Relaxed surfaces of Y6Ge17 (P-62m)

Miller indices refer to the conventional cell with roughly a = 6.9 Å, c = 12.4 Å. A slab's termination, or an adsorbate's site, needn't be the most stable one. Unless it was free, the lattice is the bulk crystal's, which may come from another functional.

A (0001) slab (17 Ge and 6 Y atoms), relaxed in r2SCAN:
23
Lattice="6.8423 0 0 -3.4211 5.9256 0 0 0 25.4289" pbc="T T F"
Ge 0 0 7.669
Ge 3.421 1.975 7.782
Ge 0 3.95 7.782
Ge 2.257 0 8.758
Ge -1.129 1.955 8.758
Ge 2.293 3.971 8.758
Y 4.493 0 10.619
Y 1.175 2.035 10.619
Y -2.246 3.891 10.619
Ge 1.75 0 12.714
Ge -0.875 1.516 12.714
Ge 3.421 1.975 12.714
Ge 0 3.95 12.714
Ge 2.546 4.41 12.714
Y 4.493 0 14.81
Y 1.175 2.035 14.81
Y -2.246 3.891 14.81
Ge 2.257 0 16.671
Ge -1.129 1.955 16.671
Ge 2.293 3.971 16.671
Ge 3.421 1.975 17.647
Ge 0 3.95 17.647
Ge 0 0 17.76

A (10-10) slab (34 Ge and 12 Y atoms), relaxed in r2SCAN with the first 16 atoms held:
46
Lattice="6.8423 0 0 0 12.7297 0 0 0 25.6489" pbc="T T F"
Y 4.595 2.043 11.542
Y 4.595 10.686 11.542
Ge 0 0 11.6
Ge 2.284 4.067 11.606
Ge 0 5.064 11.6
Ge 0 7.665 11.6
Ge 2.284 8.663 11.606
Ge 2.554 0 12.073
Ge 5.156 0 13.576
Y 1.073 2.043 13.576
Ge 5.696 4.067 13.576
Ge 3.421 5.054 13.576
Ge 3.421 7.676 13.576
Ge 5.696 8.663 13.576
Y 1.073 10.686 13.576
Ge 2.554 0 15.078
Ge 6.822 3.721 7.386
Ge 2.35 3.796 7.396
Ge 2.35 8.934 7.396
Ge 6.822 9.009 7.386
Ge 2.281 0 7.489
Y 4.543 2.026 7.682
Y 4.543 10.704 7.682
Ge 6.627 0 8.085
Ge 3.358 4.822 9.449
Ge 3.358 7.907 9.449
Ge 5.741 4.024 9.62
Ge 5.741 8.706 9.62
Ge 3.596 0 9.66
Y 1.259 1.994 9.712
Y 1.259 10.735 9.712
Ge 0.001 0 15.512
Y 4.609 2.083 15.592
Ge 2.3 4.082 15.559
Ge 2.3 8.648 15.559
Y 4.609 10.646 15.592
Ge 6.748 4.797 15.744
Ge 6.748 7.933 15.744
Y 1.15 2.048 17.433
Y 1.15 10.682 17.433
Ge 3.296 0 17.561
Ge 5.779 0 17.814
Ge 3.365 3.813 17.836
Ge 5.766 3.812 17.836
Ge 3.365 8.917 17.836
Ge 5.766 8.918 17.836

A (11-21) slab (68 Ge and 24 Y atoms), relaxed in r2SCAN with the first 31 atoms held:
92
Lattice="11.8512 0 0 5.9256 13.1814 0 0 0 28.9413" pbc="T T F"
Ge 3.956 1.559 12.648
Ge 7.895 1.559 12.648
Ge 11.851 1.561 12.639
Ge 7.901 10.518 12.691
Ge 15.802 10.518 12.691
Y 5.926 8.266 13.197
Y 9.818 8.24 13.295
Y 13.885 8.24 13.295
Ge 3.956 5.998 13.841
Ge 7.895 5.998 13.841
Ge 11.851 6 13.832
Ge 1.975 2.227 14.006
Ge 5.926 2.217 14.003
Ge 9.876 2.227 14.006
Y 5.926 12.212 14.258
Ge 11.851 10.067 14.366
Y 9.818 12.186 14.355
Y 13.885 12.186 14.355
Ge 5.926 4.749 14.683
Ge 9.876 4.739 14.681
Ge 13.826 4.739 14.681
Ge 7.428 9.855 15.158
Ge 16.275 9.855 15.158
Ge 5.926 0.673 15.943
Ge 1.97 0.671 15.952
Ge 9.881 0.671 15.952
Ge 9.876 9.63 15.995
Ge 13.826 9.63 15.995
Y 11.851 7.378 16.501
Y 3.892 7.352 16.599
Y 7.959 7.352 16.599
Ge 11.851 11.503 7.906
Ge 7.826 11.558 8.013
Ge 15.876 11.558 8.013
Y 3.919 0.74 8.072
Y 7.933 0.74 8.072
Y 11.851 0.709 8.155
Ge 1.975 2.427 9.231
Ge 5.926 2.418 9.173
Ge 9.876 2.427 9.231
Ge 9.88 11.442 9.476
Ge 13.822 11.442 9.476
Ge 5.926 11.395 9.739
Y 11.851 9.09 9.93
Y 7.915 9.176 10.044
Y 15.787 9.176 10.044
Ge 5.926 7.108 10.41
Ge 9.865 7.043 10.46
Ge 13.837 7.043 10.46
Ge 3.968 3.064 10.584
Ge 7.883 3.064 10.584
Ge 11.851 3.079 10.605
Y 11.851 13.167 11.035
Y 7.972 13.112 11.087
Y 15.73 13.112 11.087
Ge 3.967 5.822 11.292
Ge 7.885 5.822 11.292
Ge 11.851 5.809 11.308
Ge 10.351 10.736 11.882
Ge 13.351 10.736 11.882
Ge 5.926 5.058 17.081
Ge 9.887 5.054 17.079
Ge 13.815 5.054 17.079
Ge 3.945 1.402 17.301
Ge 7.906 1.402 17.301
Ge 11.851 1.412 17.293
Y 11.851 11.296 17.694
Y 7.977 11.218 17.803
Y 15.725 11.218 17.803
Ge 5.926 9.101 17.939
Ge 3.961 3.878 18.046
Ge 7.891 3.878 18.046
Ge 11.851 3.888 18.062
Ge 10.099 8.993 18.511
Ge 13.604 8.993 18.511
Ge 5.926 12.989 19.305
Ge 9.868 12.997 19.331
Ge 13.834 12.997 19.331
Ge 3.983 8.479 19.462
Ge 7.868 8.479 19.462
Y 9.718 6.209 19.677
Y 13.984 6.209 19.677
Y 5.926 6.314 19.662
Ge 1.959 1.124 19.984
Ge 9.892 1.124 19.984
Ge 5.926 1.043 20.05
Ge 11.851 4.351 20.545
Ge 3.989 4.214 20.555
Ge 7.862 4.214 20.555
Ge 5.926 2.99 21.542
Ge 1.965 3.073 21.514
Ge 9.886 3.073 21.514

A (11-23) slab (68 Ge and 24 Y atoms), relaxed in r2SCAN with the first 37 atoms held:
92
Lattice="11.8512 0 0 5.9256 16.3519 0 0 0 25.6439" pbc="T T F"
Ge 1.975 3.82 10.801
Ge 5.926 3.828 10.808
Ge 9.876 3.82 10.801
Y 7.959 12.911 10.85
Y 15.743 12.911 10.85
Y 11.851 12.974 10.771
Y 5.926 7.646 10.87
Y 9.818 7.582 10.948
Y 13.885 7.582 10.948
Ge 3.95 9.91 11.317
Ge 7.901 9.91 11.317
Ge 5.926 15.991 11.826
Ge 9.876 16 11.832
Ge 13.826 16 11.832
Ge 11.851 8.821 12.667
Ge 5.926 13.795 12.977
Ge 9.881 13.789 12.984
Ge 13.821 13.789 12.984
Ge 1.97 3.163 13.206
Ge 5.926 3.169 13.198
Ge 9.881 3.163 13.206
Ge 4.423 8.307 13.305
Ge 7.428 8.307 13.305
Y 5.926 10.827 13.435
Ge 3.95 1.673 13.465
Ge 7.901 1.673 13.465
Ge 11.851 1.681 13.472
Y 11.851 5.498 13.533
Y 9.818 10.764 13.513
Y 13.885 10.764 13.513
Y 3.892 5.435 13.612
Y 7.959 5.435 13.612
Ge 9.876 7.763 13.98
Ge 13.826 7.763 13.98
Ge 11.851 13.844 14.489
Ge 7.901 13.852 14.496
Ge 15.802 13.852 14.496
Ge 3.931 1.845 7.406
Ge 7.921 1.845 7.406
Ge 11.851 1.83 7.426
Ge 7.873 13.131 7.551
Ge 15.829 13.131 7.551
Ge 9.876 7.847 7.944
Ge 13.826 7.847 7.944
Ge 5.926 7.976 7.94
Ge 11.851 6.373 8.239
Y 11.851 9.921 8.211
Ge 3.967 6.455 8.251
Ge 7.884 6.455 8.251
Y 3.915 9.98 8.359
Y 7.936 9.98 8.359
Y 5.926 15.299 8.418
Y 9.723 15.359 8.45
Y 13.98 15.359 8.45
Ge 9.952 12.277 8.589
Ge 13.75 12.277 8.589
Ge 5.926 12.186 8.777
Ge 1.971 1.799 8.942
Ge 5.926 1.766 8.897
Ge 9.881 1.799 8.942
Ge 11.851 16.034 10.331
Ge 7.884 16.066 10.431
Ge 15.819 16.066 10.431
Ge 3.954 5.361 10.561
Ge 7.897 5.361 10.561
Ge 11.851 5.368 10.576
Ge 10.229 10.533 10.567
Ge 13.474 10.533 10.567
Ge 5.926 6.459 15.619
Ge 7.886 11.643 15.624
Ge 15.816 11.643 15.624
Ge 11.851 11.665 15.654
Ge 3.95 0.799 15.86
Ge 7.901 0.799 15.86
Ge 11.851 0.837 15.861
Y 5.926 2.979 16.012
Y 11.851 8.645 15.975
Y 2.012 2.998 16.059
Y 9.839 2.998 16.059
Y 3.945 8.637 16.136
Y 7.906 8.637 16.136
Ge 9.862 6.421 16.44
Ge 13.84 6.421 16.44
Ge 7.888 15.718 16.401
Ge 11.851 15.691 16.394
Ge 15.814 15.718 16.401
Ge 11.851 4.984 16.547
Ge 4.023 5.099 16.673
Ge 7.828 5.099 16.673
Ge 5.926 10.795 16.845
Ge 9.879 10.818 16.818
Ge 13.824 10.818 16.818

A (20-21) slab (68 Ge and 24 Y atoms), relaxed in r2SCAN with the first 32 atoms held:
92
Lattice="6.8423 0 0 3.4211 26.1399 0 0 0 26.802" pbc="T T F"
Y 8.016 13.927 11.516
Y 4.494 22.807 11.495
Ge 6.842 6.57 11.772
Ge 5.705 15.912 11.913
Ge 2.284 7.541 12.004
Ge 8.577 24.797 11.958
Ge 3.421 16.883 12.144
Y 1.073 0.647 12.421
Y 4.595 9.526 12.4
Ge 3.421 19.416 12.734
Ge 5.696 2.617 12.88
Ge 6.842 11.503 12.92
Ge 5.705 20.389 12.955
Ge 3.421 3.579 13.104
Y 4.595 13.506 13.326
Ge 2.554 11.396 13.381
Ge 5.975 24.456 13.421
Y 8.016 22.346 13.476
Ge 3.421 6.133 13.698
Ge 2.284 15.462 13.847
Ge 5.696 7.094 13.922
Ge 3.421 24.349 13.882
Ge 6.842 16.435 14.068
Y 4.595 0.186 14.402
Y 7.915 9.065 14.381
Ge 6.842 18.968 14.658
Ge 2.284 2.171 14.799
Ge 5.156 11.055 14.844
Ge 9.126 19.939 14.889
Ge 6.842 3.142 15.03
Y 7.915 13.045 15.307
Y 4.595 21.924 15.286
Ge 9.257 25.639 7.779
Ge 2.325 8.866 7.932
Ge 6.788 8.865 7.959
Y 4.639 23.712 7.962
Ge 6.757 25.732 7.988
Ge 2.964 18.624 8.287
Ge 4.777 17.057 8.514
Y 1.158 1.602 8.66
Ge 3.379 3.495 8.704
Ge 5.772 3.452 8.749
Y 4.531 10.485 8.656
Ge 3.379 21.128 8.821
Ge 2.244 12.385 8.908
Ge 5.844 21.406 9.078
Y 8.092 23.251 9.426
Ge 6.62 12.359 9.54
Y 4.474 14.34 9.544
Ge 3.359 7.49 9.743
Ge 2.377 16.535 9.885
Ge 5.767 8.078 10.077
Ge 6.753 17.379 10.121
Ge 3.426 25.332 10.079
Y 4.602 1.164 10.398
Ge 5.981 25.201 10.376
Y 8.092 10.008 10.63
Ge 6.818 19.903 10.773
Ge 2.294 3.124 10.961
Ge 6.753 3.939 11.014
Ge 3.545 11.989 11.054
Ge 9.111 20.833 11.068
Ge 5.69 15.018 15.734
Ge 6.967 23.863 15.748
Ge 6.753 5.773 15.788
Ge 2.294 6.588 15.841
Ge 3.397 15.949 16.029
Y 4.671 25.844 16.173
Y 4.602 8.547 16.404
Ge 2.56 10.651 16.426
Ge 5.767 1.633 16.725
Ge 6.847 10.52 16.723
Ge 3.332 18.472 16.681
Ge 5.798 19.317 16.917
Ge 3.359 2.222 17.059
Y 7.895 21.511 17.258
Ge 3.199 23.492 17.262
Y 4.67 12.601 17.376
Ge 2.423 14.446 17.724
Ge 5.665 23.466 17.894
Ge 6.801 14.723 17.981
Ge 3.379 6.217 18.098
Ge 5.772 6.26 18.053
Y 1.158 8.109 18.142
Y 7.952 25.366 18.146
Ge 8.198 18.794 18.288
Ge 6.386 17.227 18.515
Ge 6.788 0.847 18.843
Ge 3.335 10.119 18.814
Y 8.06 12.139 18.84
Ge 2.325 0.845 18.87
Ge 5.835 10.213 19.023

A (11-22) slab (68 Ge and 24 Y atoms), relaxed in r2SCAN with the first 31 atoms held:
92
Lattice="11.8512 0 0 0 14.4521 0 0 0 26.7602" pbc="T T F"
Ge 1.975 1.893 11.301
Ge 5.926 1.902 11.306
Ge 9.876 1.893 11.301
Ge 1.97 12.093 11.609
Ge 5.926 12.098 11.601
Ge 9.881 12.093 11.609
Ge 0 7.152 12.213
Y 5.926 9.265 12.598
Y 2.033 9.217 12.687
Y 9.818 9.217 12.687
Ge 4.423 6.764 12.935
Ge 7.428 6.764 12.935
Ge 0 12.424 13.078
Ge 3.95 12.434 13.083
Ge 7.901 12.434 13.083
Y 0 4.046 13.677
Ge 1.975 6.353 13.699
Ge 9.876 6.353 13.699
Ge 1.97 1.69 13.785
Ge 5.926 1.695 13.777
Ge 9.881 1.69 13.785
Y 3.892 3.998 13.766
Y 7.959 3.998 13.766
Ge 0 0.282 14.32
Ge 3.95 0.273 14.315
Ge 7.901 0.273 14.315
Ge 0 10.478 14.614
Ge 3.956 10.474 14.623
Ge 7.895 10.474 14.623
Ge 5.926 5.532 15.227
Y 0 7.645 15.612
Ge 5.926 5.253 7.614
Y 0 7.327 7.585
Ge 1.892 5.132 7.7
Ge 9.959 5.132 7.7
Ge 2.023 9.548 7.667
Ge 9.828 9.548 7.667
Y 3.779 7.229 7.854
Y 8.072 7.229 7.854
Ge 0 3.626 8.287
Ge 3.951 3.946 8.311
Ge 7.9 3.946 8.311
Ge 0 13.921 8.425
Ge 3.934 13.433 9.009
Ge 7.917 13.433 9.009
Ge 5.926 8.667 9.269
Y 0 11.012 9.34
Y 3.78 10.645 9.672
Y 8.071 10.645 9.672
Ge 1.485 8.409 9.87
Ge 10.366 8.409 9.87
Ge 1.852 14.132 10.022
Ge 9.999 14.132 10.022
Ge 5.926 14.201 10.115
Y 5.926 5.586 10.625
Ge 3.953 3.301 10.742
Ge 7.898 3.301 10.742
Y 1.992 5.543 10.721
Y 9.859 5.543 10.721
Ge 3.94 7.919 10.733
Ge 7.912 7.919 10.733
Ge 0 3.319 10.796
Y 3.851 7.596 15.706
Y 8.001 7.596 15.706
Ge 1.499 5.086 15.959
Ge 10.352 5.086 15.959
Ge 5.926 10.936 16.101
Ge 1.972 10.97 16.126
Ge 9.879 10.97 16.126
Ge 3.954 4.568 16.611
Ge 7.897 4.568 16.611
Y 2.065 2.18 16.84
Y 9.787 2.18 16.84
Ge 0 14.432 16.804
Ge 3.974 14.363 16.796
Ge 7.877 14.363 16.796
Y 5.926 2.196 16.874
Ge 1.942 8.92 17.613
Ge 5.926 8.918 17.581
Ge 9.909 8.92 17.613
Ge 1.972 13.126 17.65
Ge 5.926 13.059 17.664
Ge 9.88 13.126 17.65
Ge 0 3.987 18.033
Y 5.926 5.893 18.492
Y 2.082 5.938 18.652
Y 9.769 5.938 18.652
Ge 3.967 8.197 18.847
Ge 7.884 8.197 18.847
Ge 3.977 3.608 18.871
Ge 7.875 3.608 18.871
Ge 0 8.189 18.923

A (11-22) slab (68 Ge and 24 Y atoms), relaxed in r2SCAN with the first 46 atoms held:
92
Lattice="11.8512 0 0 0 14.4521 0 0 0 29.7736" pbc="T T F"
Ge 0 7.152 12.213
Y 5.926 9.265 12.598
Y 2.033 9.217 12.687
Y 9.818 9.217 12.687
Ge 4.423 6.764 12.935
Ge 7.428 6.764 12.935
Ge 0 12.424 13.078
Ge 3.95 12.434 13.083
Ge 7.901 12.434 13.083
Y 0 4.046 13.677
Ge 1.975 6.353 13.699
Ge 9.876 6.353 13.699
Ge 1.97 1.69 13.785
Ge 5.926 1.695 13.777
Ge 9.881 1.69 13.785
Y 3.892 3.998 13.766
Y 7.959 3.998 13.766
Ge 0 0.282 14.32
Ge 3.95 0.273 14.315
Ge 7.901 0.273 14.315
Ge 0 10.478 14.614
Ge 3.956 10.474 14.623
Ge 7.895 10.474 14.623
Ge 5.926 5.532 15.227
Y 0 7.645 15.612
Y 3.892 7.597 15.7
Y 7.959 7.597 15.7
Ge 1.502 5.144 15.948
Ge 10.349 5.144 15.948
Ge 1.975 10.814 16.097
Ge 5.926 10.805 16.092
Ge 9.876 10.814 16.097
Y 5.926 2.426 16.69
Ge 3.95 4.734 16.712
Ge 7.901 4.734 16.712
Ge 0 0.075 16.791
Ge 3.956 0.07 16.799
Ge 7.895 0.07 16.799
Y 2.033 2.378 16.779
Y 9.818 2.378 16.779
Ge 1.975 13.105 17.328
Ge 5.926 13.115 17.333
Ge 9.876 13.105 17.328
Ge 1.97 8.854 17.636
Ge 5.926 8.858 17.628
Ge 9.881 8.854 17.636
Ge 5.926 5.498 7.581
Y 0 7.627 7.582
Ge 1.906 5.429 7.696
Ge 9.945 5.429 7.696
Y 3.8 7.513 7.849
Y 8.051 7.513 7.849
Ge 2.065 9.858 7.809
Ge 9.786 9.858 7.809
Ge 0 3.927 8.239
Ge 3.951 4.188 8.309
Ge 7.9 4.188 8.309
Ge 5.926 8.887 9.323
Y 0 11.046 9.697
Ge 1.499 8.521 9.891
Ge 10.353 8.521 9.891
Y 3.818 10.899 9.923
Y 8.033 10.899 9.923
Y 5.926 5.716 10.596
Y 2.028 5.64 10.71
Y 9.823 5.64 10.71
Ge 3.947 8.037 10.739
Ge 7.905 8.037 10.739
Ge 0 3.501 10.772
Ge 3.987 3.482 10.758
Ge 7.864 3.482 10.758
Ge 5.926 1.95 11.236
Ge 1.981 2.095 11.288
Ge 9.87 2.095 11.288
Ge 5.926 12.198 11.526
Ge 1.953 12.199 11.612
Ge 9.898 12.199 11.612
Ge 0 4.032 17.969
Y 5.926 6.047 18.407
Y 1.882 6.095 18.623
Y 9.969 6.095 18.623
Ge 3.909 3.702 18.977
Ge 7.942 3.702 18.977
Ge 0 9.185 19.105
Ge 3.903 8.591 19.31
Ge 7.948 8.591 19.31
Ge 3.969 6.021 20.537
Ge 7.882 6.021 20.537
Ge 0 7.096 20.585
Ge 5.926 7.225 21.441
Ge 2.285 7.734 21.495
Ge 9.566 7.734 21.495

A (20-21) slab (68 Ge and 24 Y atoms), relaxed in r2SCAN with the first 36 atoms held:
92
Lattice="6.8423 0 0 3.4211 26.1399 0 0 0 26.5869" pbc="T T F"
Y 7.915 13.045 11.185
Y 4.595 21.924 11.164
Ge 6.842 5.675 11.498
Ge 5.696 15.016 11.644
Ge 2.284 6.648 11.718
Ge 6.842 23.901 11.684
Ge 3.421 15.977 11.867
Ge 9.396 23.794 12.144
Y 4.595 25.904 12.09
Y 4.595 8.604 12.239
Ge 2.554 10.714 12.185
Ge 3.421 18.531 12.462
Ge 5.705 1.721 12.611
Ge 6.842 10.607 12.646
Ge 5.696 19.493 12.686
Ge 3.421 2.694 12.832
Y 7.915 21.463 13.144
Y 4.595 12.584 13.166
Ge 3.421 5.227 13.421
Ge 2.284 14.569 13.562
Ge 5.156 23.453 13.607
Ge 5.705 6.198 13.653
Ge 6.842 15.54 13.794
Y 1.174 8.183 14.049
Y 7.915 25.443 14.071
Ge 6.842 18.073 14.383
Ge 2.274 1.274 14.529
Ge 3.421 10.16 14.569
Ge 9.126 19.046 14.604
Ge 6.842 2.236 14.753
Ge 5.975 10.052 15.03
Y 8.016 12.163 14.976
Y 4.595 21.002 15.125
Ge 9.396 23.113 15.071
Ge 6.842 4.79 15.348
Ge 5.705 14.119 15.497
Ge 2.327 7.849 7.631
Ge 6.781 7.848 7.609
Ge 6.975 25.587 7.683
Ge 4.962 16.129 8.078
Y 4.592 9.512 8.341
Y 1.017 0.66 8.405
Ge 3.373 2.221 8.368
Ge 5.744 2.519 8.498
Ge 3.332 20.316 8.477
Ge 6.837 11.615 8.633
Ge 3.39 17.852 8.587
Ge 5.799 20.606 8.652
Ge 2.491 11.43 9.252
Y 4.567 13.486 9.252
Ge 5.717 24.131 9.271
Y 8.026 22.311 9.377
Ge 3.332 6.61 9.489
Ge 2.434 15.707 9.556
Ge 3.289 24.391 9.677
Ge 5.731 7.094 9.769
Ge 6.737 16.503 9.866
Y 7.892 9.079 10.245
Y 4.593 0.204 10.38
Ge 6.743 19.116 10.446
Ge 2.243 2.107 10.68
Ge 6.736 3.059 10.735
Ge 5.418 11.063 10.676
Ge 9.102 19.911 10.805
Ge 2.302 5.643 15.545
Ge 6.856 22.955 15.515
Ge 3.376 15.041 15.805
Y 4.422 7.69 16.05
Y 4.63 24.965 16.092
Ge 5.756 0.853 16.481
Ge 1.997 9.617 16.525
Ge 3.322 17.724 16.465
Ge 5.724 18.529 16.51
Ge 3.344 1.386 16.774
Y 7.992 20.57 16.882
Y 4.5 11.678 16.993
Ge 2.325 13.542 17.486
Ge 5.805 5.33 17.578
Ge 6.743 13.581 17.636
Ge 3.286 22.486 17.558
Ge 3.428 5.226 17.775
Ge 5.784 22.596 17.826
Y 8.013 24.573 17.797
Y 1.199 7.129 17.904
Ge 5.915 9.286 17.988
Ge 6.797 0.083 18.623
Ge 3.424 9.206 18.617
Ge 2.357 0.102 18.658
Y 8.006 11.2 18.685
Ge 9.165 18.312 18.713
Y 4.57 20.015 18.657
Ge 6.824 18.323 18.796

A (11-20) slab (68 Ge and 24 Y atoms), relaxed in r2SCAN with the first 38 atoms held:
92
Lattice="11.8512 0 0 0 12.7297 0 0 0 28.9846" pbc="T T F"
Y 0 2.043 12.144
Y 0 10.686 12.144
Y 3.892 2.043 12.245
Y 7.959 2.043 12.245
Y 3.892 10.686 12.245
Y 7.959 10.686 12.245
Ge 5.926 0 12.806
Ge 5.926 4.067 13.346
Ge 5.926 8.663 13.346
Ge 1.97 4.067 13.355
Ge 9.881 4.067 13.355
Ge 1.97 8.663 13.355
Ge 9.881 8.663 13.355
Ge 1.502 0 13.625
Ge 10.349 0 13.625
Ge 3.95 0 14.492
Ge 7.901 0 14.492
Ge 0 5.054 14.492
Ge 3.95 5.064 14.492
Ge 7.901 5.064 14.492
Ge 0 7.676 14.492
Ge 3.95 7.665 14.492
Ge 7.901 7.665 14.492
Y 5.926 2.043 15.565
Y 5.926 10.686 15.565
Y 2.033 2.043 15.666
Y 9.818 2.043 15.666
Y 2.033 10.686 15.666
Y 9.818 10.686 15.666
Ge 0 0 16.227
Ge 0 4.067 16.767
Ge 3.956 4.067 16.776
Ge 7.895 4.067 16.776
Ge 0 8.663 16.767
Ge 3.956 8.663 16.776
Ge 7.895 8.663 16.776
Ge 4.423 0 17.046
Ge 7.428 0 17.046
Ge 3.872 0 7.701
Ge 7.979 0 7.701
Y 5.926 2.022 8.679
Y 5.926 10.708 8.679
Y 2.132 2.017 8.96
Y 9.72 2.017 8.96
Y 2.132 10.713 8.96
Y 9.72 10.713 8.96
Ge 0 0 9.398
Ge 0 3.887 9.725
Ge 0 8.843 9.725
Ge 4.002 3.991 9.807
Ge 7.849 3.991 9.807
Ge 4.002 8.738 9.807
Ge 7.849 8.738 9.807
Ge 4.425 0 10.174
Ge 7.426 0 10.174
Ge 1.958 4.869 10.929
Ge 9.893 4.869 10.929
Ge 1.958 7.861 10.929
Ge 9.893 7.861 10.929
Ge 5.926 4.98 10.996
Ge 5.926 7.749 10.996
Ge 1.957 0 11.102
Ge 9.895 0 11.102
Ge 1.979 0 17.885
Ge 9.872 0 17.885
Ge 1.971 5.078 17.896
Ge 5.926 5.075 17.91
Ge 9.88 5.078 17.896
Ge 1.971 7.652 17.896
Ge 5.926 7.655 17.91
Ge 9.88 7.652 17.896
Y 3.877 2.079 19.156
Y 7.974 2.079 19.156
Y 3.877 10.65 19.156
Y 7.974 10.65 19.156
Y 0 1.942 19.307
Y 0 10.788 19.307
Ge 5.926 0 19.37
Ge 1.874 4.112 20.201
Ge 5.926 4.066 20.216
Ge 9.977 4.112 20.201
Ge 1.874 8.618 20.201
Ge 9.977 8.618 20.201
Ge 5.926 8.663 20.216
Ge 2.04 0 20.341
Ge 9.811 0 20.341
Ge 3.908 5.185 20.971
Ge 7.943 5.185 20.971
Ge 3.908 7.544 20.971
Ge 7.943 7.544 20.971
Ge 0 5.067 21.502
Ge 0 7.663 21.502

A (11-23) slab (68 Ge and 24 Y atoms), relaxed in r2SCAN with the first 42 atoms held:
92
Lattice="11.8512 0 0 5.9256 16.3519 0 0 0 25.1183" pbc="T T F"
Ge 3.956 1.732 10.63
Ge 7.895 1.732 10.63
Ge 11.851 1.738 10.623
Ge 5.926 7.464 10.844
Ge 9.881 7.458 10.852
Ge 13.821 7.458 10.852
Ge 7.428 12.602 10.951
Ge 16.275 12.602 10.951
Ge 3.95 5.967 11.111
Ge 7.901 5.967 11.111
Ge 11.851 5.976 11.118
Y 5.926 15.122 11.081
Y 11.851 9.793 11.179
Y 9.818 15.058 11.159
Y 13.885 15.058 11.159
Y 3.892 9.73 11.258
Y 7.959 9.73 11.258
Ge 9.876 12.057 11.626
Ge 13.826 12.057 11.626
Ge 1.975 1.795 12.142
Ge 5.926 1.787 12.135
Ge 9.876 1.795 12.142
Ge 5.926 10.968 12.977
Ge 7.895 15.937 13.293
Ge 11.851 15.943 13.286
Ge 15.807 15.937 13.293
Ge 3.956 5.311 13.515
Ge 7.895 5.311 13.515
Ge 11.851 5.317 13.508
Ge 10.349 10.454 13.614
Ge 13.353 10.454 13.614
Y 11.851 12.974 13.744
Ge 1.975 3.82 13.774
Ge 5.926 3.828 13.781
Ge 9.876 3.82 13.774
Y 5.926 7.646 13.842
Y 7.959 12.911 13.823
Y 15.743 12.911 13.823
Y 9.818 7.582 13.921
Y 13.885 7.582 13.921
Ge 3.95 9.91 14.29
Ge 7.901 9.91 14.29
Ge 5.926 14.914 7.582
Ge 9.94 14.905 7.693
Ge 13.763 14.905 7.693
Ge 1.962 3.676 8.052
Ge 9.889 3.676 8.052
Ge 5.926 3.56 8.202
Ge 3.956 9.915 8.241
Ge 7.895 9.915 8.241
Ge 11.851 10.001 8.234
Y 2.002 0.778 8.545
Y 9.849 0.778 8.545
Ge 5.926 8.41 8.482
Ge 9.878 8.509 8.529
Ge 13.825 8.509 8.529
Y 5.926 11.971 8.474
Y 5.926 0.684 8.569
Y 9.873 11.98 8.665
Y 13.83 11.98 8.665
Ge 7.901 14.295 9.042
Ge 15.801 14.295 9.042
Ge 11.851 14.167 9.242
Ge 3.911 4.026 9.468
Ge 7.94 4.026 9.468
Ge 11.851 4.021 9.454
Ge 5.926 16.151 14.838
Ge 9.886 16.168 14.859
Ge 13.817 16.168 14.859
Ge 11.851 8.643 15.919
Ge 5.926 13.895 15.935
Ge 9.889 13.893 15.947
Ge 13.814 13.893 15.947
Ge 1.94 3.047 16.207
Ge 9.911 3.047 16.207
Ge 5.926 3.178 16.242
Y 3.795 5.234 16.336
Y 8.056 5.234 16.336
Y 11.851 5.314 16.343
Y 5.926 10.846 16.275
Ge 4.156 8.399 16.435
Ge 7.696 8.399 16.435
Y 9.816 10.749 16.453
Y 13.886 10.749 16.453
Ge 11.851 1.576 16.785
Ge 3.962 1.659 16.776
Ge 7.889 1.659 16.776
Ge 9.9 7.423 16.956
Ge 13.802 7.423 16.956
Ge 11.851 12.899 17.046
Ge 7.904 12.985 17.068
Ge 15.798 12.985 17.068

A (10-11) slab (34 Ge and 12 Y atoms), relaxed in r2SCAN with the first 20 atoms held:
46
Lattice="6.8423 0 0 3.4211 14.0413 0 0 0 28.5234" pbc="T T F"
Ge 6.842 1.257 11.925
Ge 2.554 9.674 12.007
Y 4.595 11.75 12.387
Y 7.915 7.188 12.506
Ge 6.842 3.615 13.022
Ge 9.126 13.558 13.299
Ge 2.284 4.522 13.438
Ge 5.156 9.04 13.369
Ge 3.421 0.424 13.715
Y 7.915 10.892 14.231
Y 4.595 6.329 14.35
Ge 2.554 8.406 14.731
Ge 3.421 2.781 14.813
Ge 5.696 12.727 15.085
Ge 5.705 3.684 15.239
Ge 6.842 8.206 15.159
Ge 3.421 13.621 15.501
Y 8.016 5.545 16.035
Y 4.595 10.034 16.074
Ge 6.842 1.958 16.608
Ge 3.338 7.512 7.864
Ge 5.754 7.704 7.927
Y 8.033 9.028 9.02
Ge 6.756 5.95 9.417
Ge 5.726 10.717 9.406
Ge 2.332 6.304 9.757
Ge 3.281 10.951 9.836
Y 4.605 8.058 10.695
Y 7.904 12.688 10.828
Ge 3.402 4.635 11.219
Ge 2.293 0.382 11.477
Ge 5.714 5.409 11.65
Ge 6.84 9.97 11.6
Ge 3.552 7.283 16.902
Ge 9.163 11.816 16.886
Ge 2.28 2.817 17.049
Ge 6.826 12.517 17.315
Y 4.456 4.517 17.723
Y 8.095 9.118 17.679
Ge 6.608 6.506 18.344
Ge 5.74 10.799 18.736
Ge 2.228 6.387 18.917
Ge 3.339 11.304 19.131
Y 4.521 8.102 19.556
Ge 9.155 9.504 20.542
Ge 6.774 9.502 20.556
